Relaxed surfaces of KLaTe2 (R-3m)

Miller indices refer to the conventional cell with roughly a = 4.7 Å, c = 24.8 Å. A slab's termination, or an adsorbate's site, needn't be the most stable one. Unless it was free, the lattice is the bulk crystal's, which may come from another functional.

A (1 0 -1 10) slab (7 K, 7 La and 14 Te atoms), relaxed in r2SCAN+rVV10:
28
Lattice="4.6856 0 0 0 15.7523 0 0 0 29.7911" pbc="T T F"
Te 0 2.804 7.901
K 0 8.58 8.783
La 2.343 0.869 8.869
Te 0 14.499 9.419
Te 2.343 6.47 9.84
La 0 4.345 10.625
K 2.343 12.423 10.822
Te 2.343 2.346 11.654
Te 0 9.982 11.922
La 2.343 7.842 12.777
K 0 15.744 12.807
Te 0 5.8 13.6
Te 2.343 13.442 14.12
K 2.343 3.484 14.896
La 0 11.361 14.896
Te 2.343 9.279 15.671
Te 0 1.169 16.191
K 0 6.977 16.984
La 2.343 14.879 17.014
Te 0 12.739 17.869
Te 2.343 4.623 18.137
K 2.343 10.299 18.969
La 0 2.624 19.166
Te 2.343 0.499 19.951
Te 0 8.223 20.372
La 2.343 6.1 20.922
K 0 14.142 21.009
Te 0 4.165 21.891

A (10-14) slab (7 K, 7 La and 14 Te atoms), relaxed in r2SCAN+rVV10 with the first 6 atoms held:
28
Lattice="4.6856 0 0 0 9.7184 0 0 0 36.1287" pbc="T T F"
Te 0 4.833 14.825
Te 2.343 2.626 17.933
K 0 0 18.064
La 0 4.859 18.064
Te 2.343 7.092 18.196
Te 0 4.885 21.303
Te 0 5.582 7.774
K 2.343 2.922 7.861
Te 0 0.214 8.069
La 2.343 7.672 8.161
La 0 0.374 11.302
K 0 5.187 11.299
Te 2.343 7.828 11.283
Te 2.343 2.583 11.437
Te 0 0.372 14.549
La 2.343 2.602 14.688
K 2.343 7.464 14.732
K 2.343 2.255 21.397
La 2.343 7.116 21.44
Te 0 9.347 21.579
Te 2.343 7.135 24.692
Te 2.343 1.89 24.846
K 0 4.531 24.83
La 0 9.344 24.826
La 2.343 2.046 27.968
Te 0 9.505 28.06
K 2.343 6.796 28.268
Te 0 4.136 28.355
